Relaxed structures: R-3c NdAlO3(11-20) on I-42d CuGaS2(110)

2 cells of NdAlO3(11-20) on 2 of CuGaS2(110), with [2-201] along [1-10]; the film is strained by +0.4% and −1.1% in the plane and +0.1% along its normal. The learned potential PET-MAD placed the film on the substrate, for up to three pairs of terminations. DFT then relaxed up to 6 Å on each side of the interface, with the rest of the substrate held and the rest of the film rigid, and the same atoms of each slab alone.

The interface (28 Al, 24 Cu, 24 Ga, 28 Nd, 84 O and 48 S atoms), relaxed in r2SCAN+rVV10:
236
Lattice="4.3727 6.0972 0 -8.5019 6.0972 0 0 0 56" pbc="T T F"
S -3.189 2.337 7.486
S -5.254 8.434 7.486
S -7.486 5.406 7.81
S -1.048 5.406 7.81
Cu -1.369 3.237 8.339
Ga -5.573 6.471 8.331
Ga 0.864 6.471 8.331
Cu -3.434 9.334 8.339
Cu -6.149 8.968 9.507
Cu 0.289 8.968 9.507
S 0.088 2.283 9.718
S -4.242 5.25 9.685
S 2.195 5.25 9.685
Ga -2.126 6.092 9.683
Ga 4.312 6.092 9.683
S -1.976 8.38 9.718
Cu -5.294 6.093 11.547
Cu 1.143 6.093 11.547
S -3.174 2.287 11.552
Ga -1.013 3.061 11.562
S -7.455 5.346 11.569
S -1.018 5.346 11.569
S -5.239 8.384 11.552
Ga -3.078 9.158 11.562
Cu 0 0 13.438
S 0.029 2.285 13.44
Ga -4.251 3.049 13.438
Ga 2.186 3.049 13.438
S -4.22 5.337 13.436
S 2.218 5.337 13.436
Cu -2.065 6.097 13.438
S -2.035 8.382 13.44
S -3.187 2.288 15.316
Cu -1.032 3.049 15.314
S -1.003 5.334 15.312
Ga -5.283 6.097 15.314
Ga 1.154 6.097 15.314
S -5.252 8.385 15.316
Cu -3.097 9.146 15.314
S -3.067 11.431 15.312
Ga 0 0 17.19
S 0.031 2.288 17.188
Cu -4.251 3.049 17.19
Cu 2.186 3.049 17.19
S -4.221 5.334 17.191
S 2.216 5.334 17.191
Ga -2.065 6.097 17.19
S -2.033 8.385 17.188
Ga -1.032 3.049 19.065
S -7.438 5.337 19.067
S -1.001 5.337 19.067
Cu -5.283 6.097 19.065
Cu 1.154 6.097 19.065
S -5.254 8.382 19.064
S 1.183 8.382 19.064
Ga -3.097 9.146 19.065
Cu 0 0 20.941
S 0.029 2.285 20.943
Ga -4.251 3.049 20.941
Ga 2.186 3.049 20.941
S -4.22 5.337 20.939
S 2.218 5.337 20.939
Cu -2.065 6.097 20.941
S -2.035 8.382 20.943
S -3.187 2.288 22.819
Cu -1.032 3.049 22.817
S -1.003 5.334 22.815
Ga -5.283 6.097 22.817
Ga 1.154 6.097 22.817
S -5.252 8.385 22.819
Cu -3.097 9.146 22.817
S -3.067 11.431 22.815
Cu 2.077 3.13 24.607
S -4.17 5.255 24.641
S -1.952 8.353 24.626
Ga -0.018 0.021 24.671
S -0.039 2.302 24.712
S 2.187 5.396 24.735
Ga -2.037 6.068 24.713
Cu 0.23 9.05 24.869
Cu -5.275 6.088 26.421
S -5.282 8.351 26.372
Ga -3.159 9.089 26.387
S -3.03 11.383 26.505
Ga -1.039 3.071 26.647
S -0.933 5.345 26.583
Cu 1.229 6.12 26.735
S -3.227 2.342 26.921
Cu 4.039 6.16 27.993
S -2.193 8.329 28.296
S 0.188 2.227 28.386
Ga -4.747 3.579 28.409
S -4.157 5.702 28.352
Ga -6.086 9.012 28.369
S 2.188 5.113 28.544
Cu -1.889 6.024 28.572
O -5.186 8.426 29.988
O -0.802 5.292 30.125
O -0.971 9.915 30.298
O 3.062 7.034 30.498
Nd -5.204 6.109 31.014
Nd -0.959 3.069 31.08
Nd 1.184 6.061 31.207
O -7.304 7.562 31.231
Nd -3.042 9.128 31.167
O -3.03 4.478 31.258
Al -0.045 0.105 31.445
Al -1.9 5.972 31.37
Al -6.176 9.049 31.398
Al -4.218 3.103 31.512
O -0.837 7.596 31.479
O -5.097 10.632 31.493
O -7.09 5.224 32.242
O -3.281 6.895 32.194
O 0.985 3.818 32.308
O -2.874 2.222 32.438
O -5.342 8.361 32.807
O -4.979 3.744 32.948
O -1.124 5.355 32.873
O -0.669 0.645 33.017
O 1.27 6.04 33.743
O -2.989 9.097 33.682
Al -6.268 4.516 33.937
Al -4.093 7.609 33.925
Al -2.001 1.456 33.966
Nd -3.03 4.511 33.999
Al 0.151 4.565 33.952
Nd -7.272 7.596 33.997
Nd -0.846 7.585 33.975
Nd -5.119 10.634 33.97
O -0.922 3.021 34.174
O -5.183 6.073 34.151
O -2.846 6.873 35.138
O -3.143 11.339 35.149
O 1.403 3.818 35.162
O 1.113 8.288 35.186
O -0.698 5.372 35.424
O -4.947 8.425 35.4
O -1.057 9.804 35.443
O 3.195 6.761 35.47
O -3.052 4.531 36.374
O -7.303 7.58 36.374
Al -4.146 3.007 36.634
Nd -0.927 3.009 36.641
Al -8.396 6.056 36.634
Nd -5.178 6.058 36.641
Al -1.959 6.056 36.634
Nd 1.259 6.057 36.629
Al -6.21 9.104 36.634
Nd -2.992 9.106 36.629
O -0.866 7.58 36.893
O -5.117 10.629 36.893
O -2.987 2.393 37.943
O 1.136 3.621 37.945
O -7.238 5.442 37.943
O -3.115 6.67 37.945
O -0.861 0.87 37.986
O -5.112 3.919 37.986
O -0.991 5.144 37.984
O -5.242 8.193 37.984
O 1.26 6.055 39.036
O -2.991 9.104 39.036
Al -2.02 1.483 39.296
Al -6.271 4.531 39.296
Nd -3.053 4.533 39.291
Al 0.166 4.531 39.296
Nd -7.304 7.581 39.291
Al -4.085 7.58 39.296
Nd -0.866 7.582 39.302
Nd -5.117 10.631 39.302
O -0.927 3.007 39.555
O -5.178 6.056 39.555
O 1.325 3.918 40.605
O -0.8 5.443 40.648
O 3.321 6.669 40.646
O -2.926 6.966 40.605
O 1.197 8.194 40.606
O -5.051 8.492 40.648
O -0.93 9.717 40.646
O -3.054 11.243 40.606
O -3.052 4.531 41.698
O -7.303 7.58 41.698
Al -4.146 3.007 41.957
Nd -0.927 3.009 41.964
Al -8.396 6.056 41.957
Nd -5.178 6.058 41.964
Al -1.959 6.056 41.957
Nd 1.259 6.057 41.953
Al -6.21 9.104 41.957
Nd -2.992 9.106 41.953
O -0.866 7.58 42.216
O -5.117 10.629 42.216
O -2.931 2.312 43.206
O 1.078 3.7 43.206
O -7.182 5.361 43.206
O -3.173 6.748 43.206
O -0.817 0.781 43.39
O -5.068 3.83 43.39
O -1.033 5.232 43.389
O -5.284 8.281 43.389
O 1.262 6.053 44.5
O -2.989 9.102 44.5
Nd -0.864 7.583 44.641
Nd -5.115 10.632 44.641
Al -2.013 1.491 44.655
Al -6.264 4.54 44.655
Nd -3.051 4.533 44.676
Al 0.162 4.521 44.655
Nd -7.303 7.582 44.676
Al -4.088 7.57 44.655
O -0.926 3.007 44.821
O -5.177 6.055 44.821
O 1.379 3.764 45.787
O -2.872 6.812 45.787
O 1.143 8.342 45.788
O -3.108 11.391 45.788
O -0.781 5.305 46.229
O 3.307 6.806 46.224
O -5.032 8.354 46.229
O -0.944 9.854 46.224
Al -3.991 2.867 47.285
Al 2.145 3.146 47.285
O -3.049 4.529 47.334
Al -8.242 5.915 47.285
Al -2.106 6.195 47.285
O -7.3 7.578 47.334
Nd -0.922 3.008 47.399
Nd -5.173 6.056 47.399
Nd 1.263 6.057 47.479
O -0.865 7.581 47.53
Nd -2.988 9.106 47.479
O -5.116 10.63 47.53
O -2.785 2.071 48.401
O 0.937 3.942 48.4
O -7.036 5.12 48.401
O -3.314 6.99 48.4

The strained slab of R-3c NdAlO3(11-20) alone (28 Al, 28 Nd and 84 O atoms), relaxed in r2SCAN+rVV10:
140
Lattice="4.3727 6.0972 0 -8.5019 6.0972 0 0 0 32" pbc="T T F"
O -0.568 5.101 6.987
O 3.112 6.982 6.987
O -4.819 8.15 6.987
O -1.138 10.03 6.987
O -3.04 4.517 7.819
O -7.291 7.566 7.819
Nd -0.914 2.993 7.904
Nd -5.165 6.042 7.904
Nd 1.272 6.042 7.984
Nd -2.979 9.09 7.984
Al -0.031 0.096 8.059
Al -4.282 3.145 8.059
Al -1.798 5.89 8.059
O -0.854 7.566 8.078
Al -6.048 8.938 8.059
O -5.104 10.614 8.078
O -2.913 2.241 9.08
O 1.084 3.744 9.08
O -7.163 5.29 9.08
O -3.167 6.793 9.08
O -0.741 0.695 9.592
O -4.992 3.744 9.592
O -1.087 5.29 9.591
O -5.338 8.338 9.591
O 1.272 6.041 10.439
O -2.979 9.09 10.438
Nd -0.854 7.566 10.645
Nd -5.105 10.614 10.645
Al -2.011 1.455 10.666
Al -6.262 4.503 10.666
Nd -3.04 4.518 10.688
Al 0.182 4.531 10.666
Nd -7.291 7.566 10.688
Al -4.069 7.58 10.666
O -0.914 2.993 10.86
O -5.165 6.041 10.86
O 1.421 3.815 11.881
O -2.83 6.864 11.881
O 1.122 8.268 11.881
O -3.129 11.316 11.881
O -0.681 5.351 12.13
O 3.225 6.732 12.13
O -4.932 8.4 12.13
O -1.026 9.78 12.13
O -3.039 4.516 13.079
O -7.29 7.565 13.079
Al -4.133 2.993 13.338
Nd -0.915 2.995 13.345
Al -8.384 6.041 13.338
Nd -5.165 6.044 13.345
Al -1.946 6.041 13.339
Nd 1.272 6.043 13.334
Al -6.197 9.09 13.339
Nd -2.979 9.091 13.334
O -0.854 7.566 13.598
O -5.105 10.614 13.598
O -2.975 2.379 14.648
O 1.149 3.607 14.649
O -7.226 5.428 14.648
O -3.102 6.656 14.649
O -0.848 0.856 14.691
O -5.099 3.904 14.691
O -0.978 5.13 14.689
O -5.229 8.179 14.689
O 1.272 6.041 15.741
O -2.978 9.089 15.741
Al -2.007 1.468 16
Al -6.258 4.517 16
Nd -3.04 4.518 15.995
Al 0.179 4.517 16
Nd -7.291 7.567 15.995
Al -4.072 7.565 16
Nd -0.854 7.568 16.007
Nd -5.105 10.617 16.007
O -0.915 2.993 16.259
O -5.165 6.041 16.259
O 1.337 3.903 17.309
O -2.914 6.952 17.309
O 1.209 8.18 17.311
O -3.042 11.229 17.311
O -0.787 5.428 17.352
O 3.334 6.654 17.351
O -5.038 8.477 17.352
O -0.917 9.703 17.351
O -3.039 4.516 18.402
O -7.29 7.565 18.402
Al -4.133 2.993 18.662
Nd -0.915 2.995 18.668
Al -8.384 6.041 18.662
Nd -5.165 6.044 18.668
Al -1.946 6.041 18.662
Nd 1.272 6.043 18.657
Al -6.197 9.09 18.662
Nd -2.979 9.091 18.657
O -0.854 7.566 18.921
O -5.105 10.614 18.921
O -2.919 2.298 19.91
O 1.091 3.685 19.911
O -7.17 5.346 19.91
O -3.16 6.734 19.911
O -0.805 0.767 20.095
O -5.056 3.816 20.095
O -1.02 5.218 20.093
O -5.271 8.267 20.093
O 1.275 6.039 21.205
O -2.976 9.088 21.205
Nd -0.852 7.569 21.346
Nd -5.103 10.617 21.346
Al -2.001 1.477 21.36
Al -6.252 4.525 21.36
Nd -3.039 4.519 21.381
Al 0.175 4.507 21.36
Nd -7.29 7.567 21.381
Al -4.076 7.555 21.36
O -0.914 2.992 21.525
O -5.165 6.041 21.525
O 1.391 3.749 22.492
O -2.86 6.798 22.492
O 1.156 8.328 22.492
O -3.095 11.376 22.492
O -0.769 5.29 22.933
O 3.319 6.792 22.929
O -5.019 8.339 22.933
O -0.932 9.84 22.929
Al 2.157 3.132 23.989
O -3.037 4.515 24.038
Al -2.094 6.181 23.989
O -7.288 7.564 24.038
Al 0.394 8.949 23.989
Al -3.857 11.998 23.989
Nd -0.91 2.994 24.104
Nd -5.16 6.042 24.104
Nd 1.275 6.043 24.184
O -0.852 7.567 24.235
Nd -2.976 9.092 24.184
O -5.103 10.616 24.235
O -2.773 2.057 25.106
O 0.949 3.927 25.105
O -7.024 5.105 25.106
O -3.302 6.976 25.105
